Relaxed point defects in KNi2AlO6 (R-3)

Each is one defect in a periodic cell, named by the atoms that it adds and removes. Nearby atoms may have rearranged, and its site needn't be the most stable one. Unless it was free, the lattice is the bulk crystal's, which may come from another functional.

Co in place of one Ni atom (Al6CoK6Ni11O36, charge +1, atomic moments summing to 1.9 μB), loosely relaxed in HSE06:
60
Lattice="4.8178 -8.3446 0 -2.4089 -6.9538 6.4416 -7.2266 -1.3908 -6.4416" pbc="T T T"
O -3.973 -9.719 -4.165
O -1.616 -8.393 -4.178
O -4.039 -6.947 -4.17
O -6.408 -5.535 -4.18
O -4.014 -4.205 -4.182
O -6.45 -2.751 -4.176
Co -2.411 -9.738 -3.181
Ni -4.834 -8.34 -3.241
Ni 0.012 -8.345 -3.244
Al -2.405 -6.923 -3.227
Ni -4.819 -5.561 -3.207
Ni -7.224 -4.184 -3.24
Ni -2.408 -4.167 -3.247
Al -4.794 -2.794 -3.223
O -3.186 -11.12 -2.257
O -5.621 -9.707 -2.275
O -0.821 -9.718 -2.268
O -3.227 -8.378 -2.274
O 1.573 -8.361 -2.269
O -5.596 -6.97 -2.275
O -0.782 -6.971 -2.28
O -8.028 -5.526 -2.271
O -3.222 -5.533 -2.27
O -5.642 -4.188 -2.273
O -0.826 -4.192 -2.279
O -3.18 -2.792 -2.264
K -2.391 -12.535 0.011
K -4.851 -8.335 0.013
K 0.008 -8.32 0.008
K -2.403 -4.175 -0.001
O -1.639 -13.911 2.266
O -3.989 -12.495 2.256
O 0.827 -12.497 2.266
O -1.604 -11.158 2.258
O 3.221 -11.144 2.273
O -4.044 -9.721 2.262
O 0.771 -9.722 2.255
O -6.406 -8.329 2.267
O -1.58 -8.323 2.258
O -4.014 -6.982 2.263
O 0.817 -6.976 2.262
O -1.634 -5.548 2.263
Al 0.003 -13.906 3.217
Ni -2.406 -12.513 3.234
Ni 2.406 -12.515 3.237
Ni -0.007 -11.125 3.195
Al 2.379 -9.75 3.216
Al -2.407 -9.733 3.212
Ni -4.816 -8.344 3.237
Ni -0.006 -8.345 3.234
Ni -2.41 -6.954 3.193
Al -0.009 -5.565 3.215
O 1.634 -13.916 4.168
O -0.809 -12.488 4.168
O 1.577 -11.146 4.175
O -0.777 -9.741 4.167
O -3.218 -8.316 4.165
O -0.828 -6.97 4.168
K -0.001 -11.132 6.428
K -2.409 -6.969 6.393

Co in place of one Ni atom (Al6CoK6Ni11O36, atomic moments summing to 1 μB), loosely relaxed in HSE06:
60
Lattice="4.8178 -8.3446 0 -2.4089 -6.9538 6.4416 -7.2266 -1.3908 -6.4416" pbc="T T T"
O -3.993 -9.718 -4.176
O -1.598 -8.368 -4.176
O -4.038 -6.943 -4.18
O -6.397 -5.545 -4.181
O -4.006 -4.2 -4.18
O -6.444 -2.773 -4.176
Co -2.404 -9.735 -3.195
Ni -4.817 -8.344 -3.244
Ni 0.003 -8.344 -3.244
Al -2.405 -6.95 -3.226
Ni -4.814 -5.563 -3.207
Ni -7.224 -4.174 -3.243
Ni -2.405 -4.172 -3.246
Al -4.812 -2.782 -3.225
O -3.189 -11.143 -2.269
O -5.624 -9.707 -2.272
O -0.796 -9.708 -2.266
O -3.235 -8.356 -2.269
O 1.589 -8.36 -2.272
O -5.594 -6.962 -2.271
O -0.772 -6.962 -2.272
O -8.032 -5.538 -2.271
O -3.212 -5.532 -2.271
O -5.64 -4.191 -2.271
O -0.822 -4.189 -2.272
O -3.179 -2.791 -2.272
K -2.409 -12.524 -0.005
K -4.821 -8.337 -0.005
K 0.013 -8.341 -0.004
K -2.404 -4.172 -0.006
O -1.628 -13.897 2.261
O -3.988 -12.497 2.26
O 0.829 -12.498 2.259
O -1.599 -11.153 2.258
O 3.219 -11.154 2.262
O -4.038 -9.723 2.259
O 0.777 -9.726 2.26
O -6.397 -8.325 2.263
O -1.58 -8.325 2.259
O -4.007 -6.98 2.259
O 0.809 -6.98 2.261
O -1.629 -5.552 2.259
Al 0.004 -13.906 3.214
Ni -2.405 -12.514 3.233
Ni 2.411 -12.516 3.234
Ni 0.002 -11.127 3.196
Al -2.405 -9.735 3.213
Al 2.409 -9.736 3.215
Ni -4.813 -8.342 3.234
Ni 0.002 -8.344 3.233
Ni -2.406 -6.953 3.195
Al 0.002 -5.562 3.215
O 1.636 -13.918 4.169
O -0.804 -12.489 4.17
O 1.583 -11.145 4.17
O -0.774 -9.745 4.169
O -3.212 -8.317 4.168
O -0.824 -6.972 4.169
K 0.002 -11.124 6.436
K -2.407 -6.954 6.43

Co in place of one Ni atom (Al6CoK6Ni11O36, charge -1), loosely relaxed in HSE06:
60
Lattice="4.8178 -8.3446 0 -2.4089 -6.9538 6.4416 -7.2266 -1.3908 -6.4416" pbc="T T T"
K -2.413 -9.725 -6.402
K -4.82 -5.549 -6.436
O -4.032 -9.711 -4.195
O -1.575 -8.342 -4.193
O -4.041 -6.941 -4.185
O -6.394 -5.561 -4.19
O -4.003 -4.198 -4.179
O -6.438 -2.808 -4.198
Al -4.799 -11.115 -3.227
Co -2.41 -9.736 -3.208
Ni -4.817 -8.345 -3.247
Ni -0.001 -8.344 -3.245
Al -2.41 -6.976 -3.225
Ni -4.82 -5.563 -3.206
Ni -7.226 -4.17 -3.248
Ni -2.41 -4.17 -3.242
Al -4.838 -2.772 -3.228
O -3.199 -11.173 -2.261
O -5.633 -9.71 -2.268
O -0.77 -9.699 -2.262
O 1.602 -8.361 -2.264
O -3.261 -8.337 -2.259
O -5.605 -6.952 -2.262
O -0.775 -6.959 -2.264
O -8.046 -5.551 -2.269
O -3.211 -5.531 -2.271
O -5.642 -4.191 -2.266
O -0.825 -4.186 -2.262
O -3.186 -2.79 -2.272
K -2.431 -12.524 -0.016
K 0.014 -8.364 -0.015
K -4.803 -8.342 -0.02
K -2.416 -4.169 -0.006
O -1.622 -13.879 2.256
O -3.992 -12.495 2.268
O 0.82 -12.498 2.26
O 3.209 -11.159 2.256
O -1.604 -11.149 2.262
O -4.037 -9.724 2.257
O 0.772 -9.729 2.265
O -6.393 -8.326 2.256
O -1.59 -8.327 2.261
O -4.009 -6.978 2.259
O 0.784 -6.985 2.257
O -1.636 -5.554 2.259
Al -0.004 -13.908 3.218
Ni -2.409 -12.517 3.238
Ni 2.407 -12.516 3.235
Ni -0.002 -11.124 3.2
Al -2.411 -9.736 3.219
Ni -4.818 -8.344 3.236
Ni -0.002 -8.345 3.237
Ni -2.411 -6.953 3.201
Al 0.004 -5.561 3.217
O 1.629 -13.919 4.175
O -0.806 -12.489 4.179
O 1.578 -11.144 4.169
O -0.782 -9.749 4.179
O -3.213 -8.317 4.177
O -0.829 -6.973 4.176

Co in place of one Ni atom (Al6CoK6Ni11O36, charge +3, atomic moments summing to 3.6 μB), loosely relaxed in HSE06:
60
Lattice="4.8178 -8.3446 0 -2.4089 -6.9538 6.4416 -7.2266 -1.3908 -6.4416" pbc="T T T"
K -4.815 -5.58 -6.429
O -3.959 -9.703 -4.179
O -1.614 -8.385 -4.174
O -4.046 -6.944 -4.172
O -6.407 -5.533 -4.177
O -4.013 -4.21 -4.184
O -6.468 -2.758 -4.171
Al -4.807 -11.114 -3.223
Co -2.418 -9.741 -3.174
Ni -4.826 -8.332 -3.244
Ni -0.015 -8.338 -3.237
Al -7.216 -6.946 -3.225
Al -2.422 -6.937 -3.229
Ni -4.824 -5.565 -3.205
Ni -7.228 -4.186 -3.24
Ni -2.415 -4.192 -3.249
Al -4.836 -2.816 -3.231
O -3.165 -11.119 -2.251
O -5.618 -9.703 -2.277
O -0.828 -9.719 -2.257
O -3.229 -8.366 -2.275
O 1.567 -8.363 -2.275
O -5.589 -6.97 -2.273
O -0.779 -6.962 -2.286
O -8.037 -5.533 -2.275
O -3.216 -5.527 -2.275
O -5.654 -4.196 -2.274
O -0.822 -4.195 -2.282
O -3.199 -2.798 -2.298
K -4.806 -16.66 -0.021
K -2.386 -12.578 -0.008
K -4.857 -8.327 -0.014
K -0.041 -8.302 0.007
K -2.351 -4.186 -0.007
O -1.644 -13.913 2.264
O -3.992 -12.497 2.262
O 0.823 -12.509 2.286
O -1.601 -11.153 2.269
O 3.215 -11.146 2.273
O -4.043 -9.72 2.29
O 0.787 -9.715 2.282
O -6.42 -8.334 2.293
O -1.577 -8.317 2.257
O -4.014 -6.979 2.275
O 0.815 -6.98 2.266
O -1.633 -5.551 2.273
Al -0.003 -13.919 3.223
Ni -2.42 -12.522 3.226
Ni 2.423 -12.521 3.237
Ni -0.001 -11.124 3.189
Al -2.397 -9.736 3.207
Ni -4.829 -8.335 3.241
Ni 0.006 -8.321 3.234
Ni -2.396 -6.947 3.193
O -0.807 -12.495 4.149
O 1.588 -11.138 4.147
O -3.215 -8.323 4.143
O 1.637 -13.922 4.17
O -0.772 -9.738 4.151
O -0.826 -6.969 4.159
